Relaxed crystal structures

GdFe3 (R-3m), relaxed in PBE:
{"group": "R-3m", "cell": {"a": 5.116, "c": 24.444}, "sites": [["Gd", "3a", 0, 0, 0], ["Gd", "6c", 0, 0, 0.1419], ["Fe", "3b", 0, 0, 0.5], ["Fe", "6c", 0, 0, 0.3325], ["Fe", "18h", 0.499, 0.501, 0.081]]}

Gd2Fe9Al8 (R-3m), relaxed in r2SCAN:
{"group": "R-3m", "cell": {"a": 8.743, "c": 12.657}, "sites": [["Gd", "6c", 0, 0, 0.3578], ["Al", "6c", 0, 0, 0.1168], ["Fe", "9d", 0.5, 0, 0.5], ["Al", "18f", 0.3112, 0, 0], ["Fe", "18h", 0.5005, 0.4995, 0.1615]]}

Gd4Fe9Co5 (R-3m), relaxed in r2SCAN:
{"group": "R-3m", "cell": {"a": 5.145, "c": 36.016}, "sites": [["Gd", "6c", 0, 0, 0.3503], ["Gd", "6c", 0, 0, 0.4477], ["Co", "3a", 0, 0, 0], ["Co", "6c", 0, 0, 0.1133], ["Co", "6c", 0, 0, 0.2212], ["Fe", "9d", 0.5, 0, 0.5], ["Fe", "18h", 0.1677, 0.8323, 0.7248]]}

Gd4Fe9Co5 (R-3m), relaxed in PBE:
{"group": "R-3m", "cell": {"a": 5.085, "c": 36.35}, "sites": [["Gd", "6c", 0, 0, 0.3503], ["Gd", "6c", 0, 0, 0.4476], ["Co", "3a", 0, 0, 0], ["Co", "6c", 0, 0, 0.113], ["Co", "6c", 0, 0, 0.2211], ["Fe", "9d", 0.5, 0, 0.5], ["Fe", "18h", 0.167, 0.833, 0.7243]]}

GdYFe4 (R-3m), relaxed in r2SCAN:
{"group": "R-3m", "cell": {"a": 5.207, "c": 25.561}, "sites": [["Gd", "6c", 0, 0, 0.3127], ["Y", "6c", 0, 0, 0.1877], ["Fe", "3a", 0, 0, 0], ["Fe", "3b", 0, 0, 0.5], ["Fe", "18h", 0.5009, 0.4991, 0.2494]]}

GdLuFe4 (R-3m), relaxed in r2SCAN:
{"group": "R-3m", "cell": {"a": 5.144, "c": 25.387}, "sites": [["Gd", "6c", 0, 0, 0.3123], ["Lu", "6c", 0, 0, 0.1872], ["Fe", "3a", 0, 0, 0], ["Fe", "3b", 0, 0, 0.5], ["Fe", "18h", 0.502, 0.498, 0.2476]]}

GdLu2Co6 (P-1), relaxed in r2SCAN:
{"group": "P-1", "cell": {"a": 4.933, "b": 5.004, "c": 12.895, "alpha": 79.74, "beta": 80.59, "gamma": 60.79}, "sites": [["Gd", "2i", 0.3218, 0.3155, 0.5466], ["Lu", "2i", 0.2289, 0.2098, 0.7963], ["Lu", "2i", 0.4609, 0.4764, 0.1211], ["Co", "1a", 0, 0, 0], ["Co", "1b", 0, 0, 0.5], ["Co", "1c", 0, 0.5, 0], ["Co", "1d", 0.5, 0, 0], ["Co", "2i", 0.1174, 0.1308, 0.1586], ["Co", "2i", 0.2229, 0.7452, 0.3268], ["Co", "2i", 0.2267, 0.2417, 0.3238], ["Co", "2i", 0.2667, 0.764, 0.6732]]}

Lu2YCo6 (R-3m), no spin, relaxed in r2SCAN:
{"group": "R-3m", "cell": {"a": 4.929, "c": 36.352}, "sites": [["Lu", "6c", 0, 0, 0.2348], ["Lu", "6c", 0, 0, 0.4593], ["Y", "6c", 0, 0, 0.3179], ["Co", "3a", 0, 0, 0], ["Co", "6c", 0, 0, 0.1115], ["Co", "9d", 0.5, 0, 0.5], ["Co", "18h", 0.1666, 0.8334, 0.61]]}
